Relaxed structures from a DFT study of the reaction O-Hf(C5H5)(NMe2)2* + H2O → O-Hf(C5H5)(NMe2)(OH)* + HNMe2 (co-reactant's ligand exchange; following O-H* + HfCp(NMe2)3 → O-Hf(C5H5)(NMe2)2* + HNMe2; the grafted Hf is bonded to two O of the surface) on hydroxylated monoclinic ZrO2(-111), with 4.5 bridging OH per nm²

They can include metastable forms and reference structures, such as a clean host or a free molecule. Learned potentials proposed many of the starting structures, and made any amorphous part.

A slab (C9H30HfN2O79Zr36), relaxed in r2SCAN+rVV10 with the first 45 atoms held:
157
Lattice="11.9703 0 0 -4.9808 11.1149 0 0 0 27.5" pbc="T T F"
H 0.136 2.003 6.001
H 6.455 5.707 6.001
H 0.808 9.414 6
H 7.439 2.71 6.131
H 1.79 6.416 6.131
H -3.862 10.115 6.135
O -0.314 2.757 6.399
O 6.005 6.461 6.4
O 0.357 10.167 6.4
O 7.946 3.331 6.665
O 2.297 7.037 6.664
O -3.355 10.739 6.665
O 10.665 0.424 7.316
O 5.014 4.129 7.315
O -0.636 7.834 7.316
O 4.15 0.677 7.63
O 8.146 0.699 7.563
Zr 9.684 2.355 7.648
O -1.501 4.382 7.631
O 2.496 4.404 7.561
Zr 4.033 6.059 7.648
O -3.154 8.109 7.562
O 4.819 8.087 7.63
Zr -1.617 9.764 7.648
Zr 3.741 2.632 8.046
Zr -1.91 6.337 8.046
Zr 4.411 10.042 8.046
Zr 6.226 0.108 8.101
Zr 0.575 3.813 8.1
Zr 6.894 7.518 8.101
O 1.75 2.014 8.175
O 8.07 5.719 8.178
O 2.42 9.424 8.178
Zr 0.501 0.4 8.405
Zr 6.821 4.106 8.405
Zr 1.17 7.811 8.405
O 5.89 2.14 8.743
O 0.24 5.845 8.743
O 6.559 9.55 8.743
O -0.659 2.231 9.026
O 5.661 5.936 9.027
O 0.01 9.641 9.027
O 8.57 3.07 9.241
O 2.919 6.775 9.241
O -2.731 10.48 9.24
O 3.787 2.985 9.997
O -1.847 6.723 9.979
O 4.451 10.405 9.984
O 6.673 0.192 10.323
O 1.037 3.869 10.322
O 7.338 7.593 10.299
O 0.25 0.32 10.537
O 6.565 4.017 10.542
O 0.917 7.727 10.543
Zr 6.221 9.439 10.842
Zr 5.554 2.031 10.85
Zr -0.086 5.735 10.852
O -1.392 4.172 11.039
O 4.252 0.462 11.094
O 4.917 7.874 11.093
Zr -0.279 2.323 11.167
Zr 8.624 3.56 11.247
Zr 6.049 6.032 11.156
Zr 0.401 9.742 11.18
Zr 2.964 7.234 11.272
Zr -2.684 10.94 11.286
O 9.724 1.742 11.374
O 4.083 5.422 11.399
O -1.551 9.143 11.42
Zr 8.425 0.172 11.58
Zr 2.77 3.857 11.595
Zr -2.87 7.577 11.555
O 1.793 1.826 11.936
O 8.136 5.588 11.859
O 2.465 9.261 11.893
O 7.296 2.001 12.118
O 1.647 5.686 12.082
O -4.007 9.399 12.056
O 4.57 2.937 12.446
O -1.079 6.651 12.429
O 5.243 10.423 12.403
O -0.245 2.724 13.194
O 6.106 6.405 13.167
O 0.425 10.154 13.228
O 8.982 3.649 13.384
O 3.282 7.303 13.5
O -2.388 10.97 13.557
O 8.081 0.038 13.674
O 2.421 3.736 13.692
O -3.129 7.49 13.659
Zr 7.852 5.476 14.007
Zr 2.186 9.149 14.033
Zr 1.487 1.739 14.062
Zr 7.786 2.088 14.325
O 6.603 3.888 14.343
Zr 4.596 3.307 14.385
Zr 2.059 5.709 14.385
Zr -1.073 6.995 14.389
O 0.909 7.569 14.381
O 6.344 8.833 14.369
Zr -3.64 9.401 14.391
Zr 5.21 10.652 14.362
O 0.269 0.126 14.626
O 0.069 5.151 14.636
Zr 5.052 7.278 14.732
O 9.806 1.505 14.8
Zr -1.367 3.561 14.761
Zr -0.567 11.03 14.844
O 5.855 1.511 14.871
O 4.162 5.248 14.854
O 3.343 1.754 15.02
O -2.341 5.494 15.1
O 3.962 9.161 15.132
O -1.495 9.032 15.195
O 6.866 6.403 15.693
O 1.201 10.028 15.73
O 0.342 2.639 15.77
O 8.694 3.163 16.036
H 7.372 7.149 16.085
H 1.756 10.614 16.25
H 0.075 1.893 16.32
O -3.761 8.784 16.318
H 8.242 3.931 16.403
O 2.271 6.026 16.426
H -0.401 6.259 16.516
H 3.588 6.609 16.867
O 4.52 7.055 16.918
H 1.855 0.738 16.984
H 1.541 6.278 16.998
H 5.133 6.377 17.226
N -1.181 11.014 17.199
H 3.122 1.922 17.299
C -0.685 6.886 17.353
Hf -2.161 9.007 17.397
C 2.779 0.912 17.541
H 1.016 8.306 17.546
H 6.839 9.865 17.666
H 5.407 1.164 17.787
H -2.588 5.919 17.983
C 0.124 7.869 17.972
H 0.729 10.541 18.01
C 4.951 0.202 18.066
C -1.797 6.624 18.191
H 2.533 0.867 18.605
C 7.185 10.186 18.647
H 0.116 0.172 18.712
N -3.428 9.731 18.887
H 4.636 0.288 19.114
C -0.481 8.201 19.201
C -1.662 7.433 19.337
H 6.497 9.782 19.405
H -0.11 8.929 19.906
H -2.358 7.476 20.16
C -3.091 10.053 20.259
H 1.749 0.01 20.47
H -2.055 9.816 20.499
H -3.737 9.514 20.971

A slab (C9H30HfN2O79Zr36), relaxed in r2SCAN+rVV10 with the first 45 atoms held:
157
Lattice="11.9703 0 0 -4.9808 11.1149 0 0 0 27.5" pbc="T T F"
H 0.136 2.003 6.001
H 6.455 5.707 6.001
H 0.808 9.414 6
H 7.439 2.71 6.131
H 1.79 6.416 6.131
H -3.862 10.115 6.135
O -0.314 2.757 6.399
O 6.005 6.461 6.4
O 0.357 10.167 6.4
O 7.946 3.331 6.665
O 2.297 7.037 6.664
O -3.355 10.739 6.665
O 10.665 0.424 7.316
O 5.014 4.129 7.315
O -0.636 7.834 7.316
O 4.15 0.677 7.63
O 8.146 0.699 7.563
Zr 9.684 2.355 7.648
O -1.501 4.382 7.631
O 2.496 4.404 7.561
Zr 4.033 6.059 7.648
O -3.154 8.109 7.562
O 4.819 8.087 7.63
Zr -1.617 9.764 7.648
Zr 3.741 2.632 8.046
Zr -1.91 6.337 8.046
Zr 4.411 10.042 8.046
Zr 6.226 0.108 8.101
Zr 0.575 3.813 8.1
Zr 6.894 7.518 8.101
O 1.75 2.014 8.175
O 8.07 5.719 8.178
O 2.42 9.424 8.178
Zr 0.501 0.4 8.405
Zr 6.821 4.106 8.405
Zr 1.17 7.811 8.405
O 5.89 2.14 8.743
O 0.24 5.845 8.743
O 6.559 9.55 8.743
O -0.659 2.231 9.026
O 5.661 5.936 9.027
O 0.01 9.641 9.027
O 8.57 3.07 9.241
O 2.919 6.775 9.241
O -2.731 10.48 9.24
O 3.787 2.984 9.998
O -1.847 6.722 9.98
O 4.45 10.404 9.984
O 6.671 0.19 10.324
O 1.038 3.869 10.323
O 7.338 7.593 10.298
O 0.249 0.32 10.537
O 6.565 4.017 10.542
O 0.918 7.728 10.542
Zr 6.22 9.438 10.842
Zr 5.553 2.031 10.852
Zr -0.086 5.735 10.852
O -1.391 4.173 11.043
O 4.253 0.461 11.103
O 4.917 7.874 11.093
Zr -0.278 2.323 11.167
Zr 8.625 3.56 11.247
Zr 6.051 6.031 11.152
Zr 0.401 9.74 11.18
Zr 2.965 7.233 11.274
Zr -2.685 10.939 11.287
O 9.724 1.742 11.372
O 4.083 5.423 11.399
O -1.553 9.144 11.415
Zr 8.424 0.171 11.578
Zr 2.772 3.856 11.595
Zr -2.869 7.578 11.556
O 1.793 1.825 11.937
O 8.139 5.589 11.857
O 2.464 9.26 11.897
O 7.295 2 12.116
O 1.648 5.688 12.082
O -4.008 9.398 12.054
O -1.069 6.666 12.428
O 5.24 10.421 12.401
O 4.57 2.939 12.45
O -0.248 2.715 13.194
O 6.104 6.397 13.161
O 0.422 10.134 13.234
O 8.982 3.647 13.382
O 3.28 7.313 13.515
O -2.392 10.964 13.56
O 8.077 0.035 13.672
O 2.422 3.734 13.691
O -3.128 7.49 13.658
Zr 7.852 5.476 14.006
Zr 2.187 9.149 14.038
Zr 1.485 1.737 14.063
Zr 7.78 2.088 14.322
O 6.599 3.885 14.33
Zr 4.594 3.31 14.392
Zr 2.051 5.697 14.39
Zr -1.072 6.993 14.39
O 0.921 7.564 14.433
O 6.335 8.832 14.37
Zr -3.647 9.396 14.397
Zr 5.211 10.656 14.359
O 0.265 0.126 14.627
O 0.055 5.144 14.604
Zr 5.06 7.254 14.737
O 9.801 1.506 14.8
Zr -1.373 3.56 14.758
Zr -0.574 11.025 14.845
O 5.853 1.508 14.872
O 4.162 5.258 14.856
O 3.341 1.752 15.018
O -2.344 5.496 15.099
O -1.497 9.028 15.201
O 3.963 9.184 15.168
O 6.856 6.401 15.671
O 1.206 10.036 15.738
O 0.337 2.643 15.769
O 8.683 3.164 16.032
H 7.347 7.118 16.121
H 1.745 10.674 16.214
H 0.076 1.901 16.326
O -3.767 8.806 16.329
H 8.225 3.925 16.407
O 2.198 5.795 16.45
H -0.43 6.238 16.506
H 3.466 6.524 16.846
O 4.299 7.133 16.875
H 1.862 0.746 16.988
H 1.452 5.909 17.045
H 3.962 8.018 17.06
N -1.177 11.013 17.198
H 3.135 1.925 17.301
C -0.7 6.864 17.348
Hf -2.159 9.007 17.4
C 2.788 0.917 17.543
H 1.02 8.255 17.522
H 6.85 9.885 17.688
H 5.417 1.154 17.792
H -2.615 5.927 17.99
C 0.126 7.836 17.958
H 0.73 10.528 18.004
C 4.957 0.193 18.066
C -1.812 6.62 18.191
H 2.544 0.871 18.607
H 0.135 0.184 18.741
C 7.201 10.199 18.67
N -3.412 9.739 18.897
H 4.642 0.276 19.115
C -0.468 8.182 19.189
C -1.66 7.43 19.334
H 6.517 9.792 19.432
H -0.085 8.907 19.891
H -2.348 7.481 20.161
C -3.06 10.058 20.267
H 1.78 0.015 20.482
H -2.021 9.823 20.493
H -3.697 9.516 20.985

A slab (C9H30HfN2O79Zr36), relaxed in r2SCAN+rVV10 with the first 45 atoms held:
157
Lattice="11.9703 0 0 -4.9808 11.1149 0 0 0 27.5" pbc="T T F"
H 0.136 2.003 6.001
H 6.455 5.707 6.001
H 0.808 9.414 6
H 7.439 2.71 6.131
H 1.79 6.416 6.131
H -3.862 10.115 6.135
O -0.314 2.757 6.399
O 6.005 6.461 6.4
O 0.357 10.167 6.4
O 7.946 3.331 6.665
O 2.297 7.037 6.664
O -3.355 10.739 6.665
O 10.665 0.424 7.316
O 5.014 4.129 7.315
O -0.636 7.834 7.316
O 4.15 0.677 7.63
O 8.146 0.699 7.563
Zr 9.684 2.355 7.648
O -1.501 4.382 7.631
O 2.496 4.404 7.561
Zr 4.033 6.059 7.648
O -3.154 8.109 7.562
O 4.819 8.087 7.63
Zr -1.617 9.764 7.648
Zr 3.741 2.632 8.046
Zr -1.91 6.337 8.046
Zr 4.411 10.042 8.046
Zr 6.226 0.108 8.101
Zr 0.575 3.813 8.1
Zr 6.894 7.518 8.101
O 1.75 2.014 8.175
O 8.07 5.719 8.178
O 2.42 9.424 8.178
Zr 0.501 0.4 8.405
Zr 6.821 4.106 8.405
Zr 1.17 7.811 8.405
O 5.89 2.14 8.743
O 0.24 5.845 8.743
O 6.559 9.55 8.743
O -0.659 2.231 9.026
O 5.661 5.936 9.027
O 0.01 9.641 9.027
O 8.57 3.07 9.241
O 2.919 6.775 9.241
O -2.731 10.48 9.24
O 3.791 2.983 9.995
O -1.846 6.724 9.987
O 4.456 10.427 9.981
O 6.678 0.2 10.321
O 1.041 3.886 10.328
O 7.344 7.59 10.305
O 0.249 0.321 10.542
O 6.568 4.02 10.545
O 0.911 7.724 10.544
Zr 5.565 2.027 10.843
Zr -0.09 5.738 10.859
Zr 6.214 9.449 10.856
O -1.401 4.179 11.009
O 4.916 7.873 11.045
O 4.251 0.459 11.079
Zr -0.277 2.331 11.165
Zr 6.041 6.039 11.162
Zr 2.967 7.252 11.249
Zr 0.399 9.748 11.169
Zr 8.625 3.568 11.252
Zr -2.681 10.936 11.284
O 9.737 1.751 11.4
O 4.076 5.422 11.387
O -1.548 9.131 11.427
Zr 8.445 0.167 11.593
Zr 2.777 3.856 11.592
Zr -2.873 7.567 11.564
O 1.795 1.827 11.923
O 8.112 5.597 11.884
O 2.452 9.285 11.869
O 7.305 2.001 12.123
O 1.651 5.696 12.113
O -4.002 9.389 12.054
O 4.573 2.918 12.439
O 5.209 10.368 12.422
O -1.093 6.614 12.46
O -0.213 2.836 13.171
O 6.071 6.417 13.184
O 0.425 10.17 13.225
O 8.974 3.69 13.388
O 3.317 7.345 13.388
O -2.342 10.956 13.542
O 8.075 0.031 13.702
O 2.434 3.739 13.688
O -3.143 7.491 13.686
Zr 1.495 1.757 14.039
Zr 7.822 5.492 14.025
Zr 2.204 9.162 14.005
O 0.264 0.143 14.349
Zr 7.798 2.099 14.312
Zr 2.099 5.765 14.321
O 0.911 7.585 14.308
Zr -3.661 9.417 14.35
Zr 4.601 3.266 14.376
O 6.605 3.886 14.363
Zr -1.066 6.999 14.42
O 6.328 8.807 14.434
Zr 5.212 10.657 14.433
O 9.817 1.552 14.7
Zr -1.349 3.572 14.754
O 0.152 5.185 14.768
O 4.177 5.198 14.788
Zr 4.942 7.24 14.756
Zr -0.566 11.012 14.827
O 5.858 1.485 14.867
O 3.336 1.73 15.033
O -2.335 5.497 15.11
O -1.537 9.005 15.222
O 3.941 9.153 15.165
O 1.182 9.978 15.734
O 0.298 2.538 15.755
O 6.744 6.407 15.751
O 8.71 3.133 16.041
O 2.975 6.803 16.022
H 7.247 7.136 16.148
H -0.045 1.759 16.22
H 1.729 10.605 16.216
H 8.249 3.881 16.439
H 2.527 7.573 16.388
O -3.825 9.208 16.386
H -0.174 6.413 16.537
H 6.842 10.161 16.692
O 6.036 10.767 16.665
H 1.902 0.822 17.089
H 3.217 1.969 17.33
N -1.154 11.042 17.301
C -0.586 6.994 17.354
Hf -2.148 9.109 17.42
H 5.501 10.535 17.43
C 2.84 0.986 17.619
H 5.521 1.165 17.654
H -2.535 5.98 17.743
H 1.091 8.361 17.83
H 0.776 10.561 18.046
C 5.041 0.263 18.06
C -1.782 6.687 18.061
C 0.145 7.928 18.113
H 6.825 8.753 18.326
H 2.615 0.997 18.688
N -3.399 9.702 19.002
H 4.797 0.478 19.109
C 7.225 9.235 19.219
C -1.756 7.413 19.272
C -0.572 8.185 19.298
H 6.544 10.052 19.518
H -2.518 7.393 20.035
H 7.178 8.492 20.037
H -0.273 8.86 20.085
H -1.851 10.569 20.14
C -2.872 10.199 20.251
H -3.477 11.033 20.639
H -2.858 9.427 21.043

A slab (C9H30HfN2O79Zr36), relaxed in r2SCAN+rVV10 with the first 45 atoms held:
157
Lattice="11.9703 0 0 -4.9808 11.1149 0 0 0 27.5" pbc="T T F"
H 0.136 2.003 6.001
H 6.455 5.707 6.001
H 0.808 9.414 6
H 7.439 2.71 6.131
H 1.79 6.416 6.131
H -3.862 10.115 6.135
O -0.314 2.757 6.399
O 6.005 6.461 6.4
O 0.357 10.167 6.4
O 7.946 3.331 6.665
O 2.297 7.037 6.664
O -3.355 10.739 6.665
O 10.665 0.424 7.316
O 5.014 4.129 7.315
O -0.636 7.834 7.316
O 4.15 0.677 7.63
O 8.146 0.699 7.563
Zr 9.684 2.355 7.648
O -1.501 4.382 7.631
O 2.496 4.404 7.561
Zr 4.033 6.059 7.648
O -3.154 8.109 7.562
O 4.819 8.087 7.63
Zr -1.617 9.764 7.648
Zr 3.741 2.632 8.046
Zr -1.91 6.337 8.046
Zr 4.411 10.042 8.046
Zr 6.226 0.108 8.101
Zr 0.575 3.813 8.1
Zr 6.894 7.518 8.101
O 1.75 2.014 8.175
O 8.07 5.719 8.178
O 2.42 9.424 8.178
Zr 0.501 0.4 8.405
Zr 6.821 4.106 8.405
Zr 1.17 7.811 8.405
O 5.89 2.14 8.743
O 0.24 5.845 8.743
O 6.559 9.55 8.743
O -0.659 2.231 9.026
O 5.661 5.936 9.027
O 0.01 9.641 9.027
O 8.57 3.07 9.241
O 2.919 6.775 9.241
O -2.731 10.48 9.24
O 3.788 2.971 9.999
O -1.849 6.721 9.988
O 4.457 10.423 9.985
O 6.679 0.202 10.324
O 1.043 3.879 10.326
O 7.342 7.594 10.304
O 0.249 0.317 10.542
O 6.568 4.018 10.543
O 0.91 7.72 10.546
Zr 5.56 2.024 10.841
Zr -0.09 5.739 10.86
Zr 6.216 9.444 10.857
O -1.4 4.181 11.014
O 4.252 0.457 11.096
O 4.916 7.873 11.054
Zr -0.274 2.326 11.154
Zr 8.626 3.578 11.247
Zr 6.039 6.039 11.162
Zr 2.967 7.245 11.25
Zr 0.401 9.746 11.174
Zr -2.683 10.923 11.291
O 9.735 1.759 11.382
O 4.073 5.415 11.379
O -1.551 9.129 11.423
Zr 8.452 0.165 11.592
Zr 2.776 3.847 11.601
Zr -2.877 7.567 11.572
O 1.805 1.808 11.932
O 8.101 5.606 11.882
O 2.46 9.28 11.863
O 7.31 2.004 12.123
O 1.649 5.685 12.113
O -4.013 9.388 12.068
O 4.593 2.932 12.444
O 5.22 10.387 12.431
O -1.092 6.614 12.462
O -0.168 2.842 13.147
O 6.059 6.407 13.188
O 0.42 10.142 13.221
O 8.944 3.725 13.391
O 3.307 7.324 13.384
O -2.392 10.945 13.568
O 8.058 0.014 13.704
O 2.436 3.724 13.694
O -3.14 7.485 13.688
Zr 7.809 5.507 14.044
Zr 2.196 9.144 14
Zr 1.501 1.736 14.052
Zr 7.8 2.088 14.261
Zr 2.103 5.755 14.318
O 0.91 7.569 14.329
Zr 4.613 3.256 14.384
O 6.628 3.875 14.446
Zr -1.072 6.994 14.424
O 6.305 8.828 14.432
Zr -3.69 9.391 14.411
Zr 5.193 10.657 14.435
O 9.849 1.589 14.46
O 0.258 0.136 14.601
Zr -1.328 3.584 14.693
O 0.147 5.179 14.737
O 5.864 1.469 14.848
O 4.177 5.186 14.79
Zr 4.936 7.227 14.772
Zr -0.567 10.997 14.841
O 3.34 1.729 15.025
O -2.343 5.475 15.125
O 3.939 9.125 15.146
O -1.48 9.002 15.219
O 6.736 6.438 15.745
O 1.209 9.981 15.732
O 0.295 2.589 15.754
O 2.984 6.793 16.026
O 8.834 2.939 16.1
H 7.249 7.178 16.133
H 0 1.8 16.227
H 1.773 10.632 16.161
O -3.753 8.81 16.349
H 2.537 7.568 16.382
H 8.387 3.632 16.602
H -0.203 6.327 16.553
O 9.761 0.343 16.693
H 9.469 1.283 16.711
H 1.901 0.765 17.015
N -1.147 11.003 17.208
H 3.193 1.919 17.329
C -0.589 6.91 17.382
Hf -2.136 9.001 17.412
C 2.833 0.914 17.565
H 6.937 10.011 17.637
H 4.648 11.052 17.554
H 5.448 1.139 17.801
H -2.525 5.902 17.826
H 1.074 8.325 17.775
H 0.771 10.512 17.982
C 4.995 0.172 18.067
C -1.759 6.603 18.123
C 0.148 7.877 18.096
H 2.596 0.865 18.631
C 7.25 10.263 18.648
H 0.217 0.247 18.767
N -3.394 9.744 18.916
H 4.692 0.237 19.121
C -1.729 7.374 19.304
C -0.552 8.163 19.284
H 6.517 9.845 19.36
H -0.239 8.866 20.041
H -2.487 7.38 20.07
C -3.096 10.015 20.308
H -3.168 11.091 20.536
H -2.095 9.696 20.588
H -3.813 9.513 20.978

A slab (C7H23HfNO79Zr36), relaxed in r2SCAN+rVV10 with the first 45 atoms held:
147
Lattice="11.9703 0 0 -4.9808 11.1149 0 0 0 27.5" pbc="T T F"
H 0.136 2.003 6.001
H 6.455 5.707 6.001
H 0.808 9.414 6
H 7.439 2.71 6.131
H 1.79 6.416 6.131
H -3.862 10.115 6.135
O -0.314 2.757 6.399
O 6.005 6.461 6.4
O 0.357 10.167 6.4
O 7.946 3.331 6.665
O 2.297 7.037 6.664
O -3.355 10.739 6.665
O 10.665 0.424 7.316
O 5.014 4.129 7.315
O -0.636 7.834 7.316
O 4.15 0.677 7.63
O 8.146 0.699 7.563
Zr 9.684 2.355 7.648
O -1.501 4.382 7.631
O 2.496 4.404 7.561
Zr 4.033 6.059 7.648
O -3.154 8.109 7.562
O 4.819 8.087 7.63
Zr -1.617 9.764 7.648
Zr 3.741 2.632 8.046
Zr -1.91 6.337 8.046
Zr 4.411 10.042 8.046
Zr 6.226 0.108 8.101
Zr 0.575 3.813 8.1
Zr 6.894 7.518 8.101
O 1.75 2.014 8.175
O 8.07 5.719 8.178
O 2.42 9.424 8.178
Zr 0.501 0.4 8.405
Zr 6.821 4.106 8.405
Zr 1.17 7.811 8.405
O 5.89 2.14 8.743
O 0.24 5.845 8.743
O 6.559 9.55 8.743
O -0.659 2.231 9.026
O 5.661 5.936 9.027
O 0.01 9.641 9.027
O 8.57 3.07 9.241
O 2.919 6.775 9.241
O -2.731 10.48 9.24
O 3.79 2.989 9.995
O -1.849 6.726 9.987
O 4.46 10.423 9.979
O 6.673 0.204 10.312
O 1.037 3.882 10.33
O 7.354 7.59 10.311
O 0.251 0.32 10.54
O 6.566 4.02 10.545
O 0.911 7.725 10.546
Zr 5.559 2.03 10.845
Zr 6.231 9.437 10.84
Zr -0.097 5.742 10.865
O -1.401 4.17 11.022
O 4.923 7.878 11.046
O 4.241 0.464 11.063
Zr -0.28 2.332 11.165
Zr 6.043 6.039 11.165
Zr 0.398 9.747 11.168
Zr 8.62 3.564 11.258
Zr 2.969 7.255 11.251
Zr -2.684 10.941 11.286
O 9.731 1.748 11.393
O 4.081 5.423 11.389
O -1.546 9.138 11.451
Zr 8.426 0.178 11.569
Zr 2.775 3.857 11.591
Zr -2.858 7.56 11.589
O 1.783 1.833 11.93
O 8.11 5.587 11.897
O 2.462 9.291 11.856
O 7.297 2.001 12.12
O 1.659 5.692 12.107
O -4.005 9.394 12.074
O 4.564 2.915 12.447
O 5.235 10.401 12.399
O -1.102 6.586 12.452
O -0.233 2.781 13.195
O 6.069 6.415 13.188
O 0.46 10.242 13.192
O 8.969 3.654 13.401
O 3.338 7.36 13.382
O -2.387 11.007 13.545
O 8.093 0.039 13.674
O 2.422 3.74 13.689
O -3.139 7.476 13.703
Zr 7.821 5.49 14.037
Zr 2.21 9.179 13.999
Zr 1.496 1.766 14.058
O 0.922 7.58 14.173
Zr 7.798 2.084 14.343
Zr 2.088 5.777 14.308
Zr 4.598 3.278 14.382
O 6.604 3.88 14.39
O 6.328 8.821 14.427
Zr -3.67 9.412 14.387
Zr 5.218 10.647 14.355
Zr -1.045 6.969 14.455
O 0.264 0.144 14.59
O 5.855 1.475 14.838
O 9.826 1.516 14.784
Zr -1.36 3.562 14.773
O 0.157 5.183 14.776
O 4.162 5.209 14.796
Zr 4.945 7.243 14.76
Zr -0.573 11.041 14.792
O 3.33 1.765 15.078
O -2.34 5.465 15.116
O -1.527 9.062 15.1
O 3.968 9.178 15.145
O 6.746 6.428 15.747
O 1.089 9.869 15.722
O 0.332 2.615 15.787
O 2.961 6.845 16.013
O 8.713 3.136 16.058
H 7.256 7.175 16.116
H 0.724 9.055 16.1
H 0.032 1.823 16.25
H 8.262 3.899 16.438
H 2.557 7.619 16.419
O -3.732 8.922 16.373
O -0.585 7.393 16.642
H 1.678 0.364 17.023
H -0.324 6.652 17.194
Hf -1.985 8.847 17.206
N -1.261 10.905 17.189
H 2.791 1.702 17.323
C 2.584 0.657 17.562
H 5.236 1.222 17.58
H 0.735 10.67 17.883
C 4.885 0.253 17.96
H 2.373 0.584 18.637
H 7.622 7.255 18.623
H -1.967 6.061 18.779
H 4.629 0.392 19.016
C -2.173 7.089 19.043
C -3.436 7.71 18.978
C -3.285 9.051 19.392
H -4.069 9.791 19.427
C -1.234 8.043 19.512
H -0.179 7.877 19.673
C -1.927 9.251 19.733
H -1.497 10.165 20.11

A slab (C7H23HfNO79Zr36), relaxed in r2SCAN+rVV10 with the first 45 atoms held:
147
Lattice="11.9703 0 0 -4.9808 11.1149 0 0 0 27.5" pbc="T T F"
H 0.136 2.003 6.001
H 6.455 5.707 6.001
H 0.808 9.414 6
H 7.439 2.71 6.131
H 1.79 6.416 6.131
H -3.862 10.115 6.135
O -0.314 2.757 6.399
O 6.005 6.461 6.4
O 0.357 10.167 6.4
O 7.946 3.331 6.665
O 2.297 7.037 6.664
O -3.355 10.739 6.665
O 10.665 0.424 7.316
O 5.014 4.129 7.315
O -0.636 7.834 7.316
O 4.15 0.677 7.63
O 8.146 0.699 7.563
Zr 9.684 2.355 7.648
O -1.501 4.382 7.631
O 2.496 4.404 7.561
Zr 4.033 6.059 7.648
O -3.154 8.109 7.562
O 4.819 8.087 7.63
Zr -1.617 9.764 7.648
Zr 3.741 2.632 8.046
Zr -1.91 6.337 8.046
Zr 4.411 10.042 8.046
Zr 6.226 0.108 8.101
Zr 0.575 3.813 8.1
Zr 6.894 7.518 8.101
O 1.75 2.014 8.175
O 8.07 5.719 8.178
O 2.42 9.424 8.178
Zr 0.501 0.4 8.405
Zr 6.821 4.106 8.405
Zr 1.17 7.811 8.405
O 5.89 2.14 8.743
O 0.24 5.845 8.743
O 6.559 9.55 8.743
O -0.659 2.231 9.026
O 5.661 5.936 9.027
O 0.01 9.641 9.027
O 8.57 3.07 9.241
O 2.919 6.775 9.241
O -2.731 10.48 9.24
O 3.784 2.98 9.999
O -1.846 6.715 9.988
O 4.459 10.422 9.977
O 6.669 0.201 10.313
O 1.038 3.882 10.333
O 7.348 7.59 10.304
O 0.252 0.323 10.539
O 6.562 4.019 10.543
O 0.911 7.72 10.545
Zr 5.555 2.031 10.846
Zr 6.225 9.44 10.839
Zr -0.088 5.735 10.86
O -1.397 4.175 11.032
O 4.249 0.458 11.091
O 4.921 7.876 11.051
Zr -0.279 2.33 11.176
Zr 6.039 6.035 11.166
Zr 0.401 9.739 11.165
Zr 8.62 3.568 11.256
Zr 2.97 7.25 11.253
Zr -2.684 10.942 11.292
O 9.731 1.752 11.392
O 4.075 5.418 11.387
O -1.551 9.134 11.432
Zr 8.426 0.178 11.567
Zr 2.771 3.851 11.605
Zr -2.871 7.566 11.567
O 1.781 1.827 11.945
O 8.108 5.588 11.888
O 2.469 9.283 11.854
O 7.298 2.007 12.113
O 1.65 5.692 12.12
O -4.008 9.397 12.062
O 5.236 10.415 12.389
O 4.557 2.913 12.452
O -1.089 6.614 12.456
O -0.234 2.782 13.207
O 6.058 6.404 13.184
O 0.452 10.152 13.203
O 8.974 3.663 13.399
O 3.323 7.349 13.391
O -2.38 10.986 13.555
O 8.091 0.038 13.662
O 2.421 3.733 13.701
O -3.145 7.476 13.665
Zr 7.81 5.492 14.037
Zr 2.218 9.161 14.008
Zr 1.494 1.748 14.086
Zr 7.799 2.096 14.321
Zr 2.087 5.772 14.332
O 0.912 7.577 14.285
Zr 5.214 10.652 14.349
Zr 4.584 3.272 14.392
O 6.598 3.883 14.38
Zr -1.067 6.991 14.414
O 6.305 8.815 14.372
Zr -3.69 9.385 14.37
O 0.258 0.125 14.582
O 5.847 1.491 14.799
O 9.816 1.52 14.779
Zr -1.358 3.565 14.784
O 0.14 5.197 14.79
O 4.162 5.206 14.803
Zr 4.945 7.236 14.77
Zr -0.542 11.03 14.78
O 3.314 1.759 15.121
O -2.338 5.489 15.105
O -1.513 9.017 15.168
O 3.97 9.186 15.162
O 6.746 6.432 15.729
O 1.191 9.956 15.692
O 0.341 2.611 15.786
O 8.707 3.146 16.047
O 2.969 6.841 16.02
H 7.268 7.184 16.097
H 0.098 1.859 16.341
O -3.803 8.752 16.301
H 8.248 3.898 16.439
H 2.521 7.604 16.402
H 1.604 10.438 16.411
H -0.226 6.5 16.815
O -0.982 10.935 16.9
H 3.542 0.63 17.153
Hf -2.191 9.217 17.273
H 6.752 10.097 17.528
C -0.743 7.069 17.582
H 9.222 6.105 17.664
H -0.119 0.657 18.139
C -2.042 6.805 18.084
H 0.83 8.495 18.255
N -3.347 10.596 18.317
C -4.787 10.725 18.308
C -0.152 8.068 18.392
H 1.945 1.402 19.162
C -2.251 7.642 19.202
C 2.194 0.342 19.34
H 6.737 10.432 19.272
H 3.284 0.265 19.38
C -1.077 8.417 19.395
H -3.151 7.694 19.798
H -0.931 9.16 20.165
H 1.81 0.094 20.343
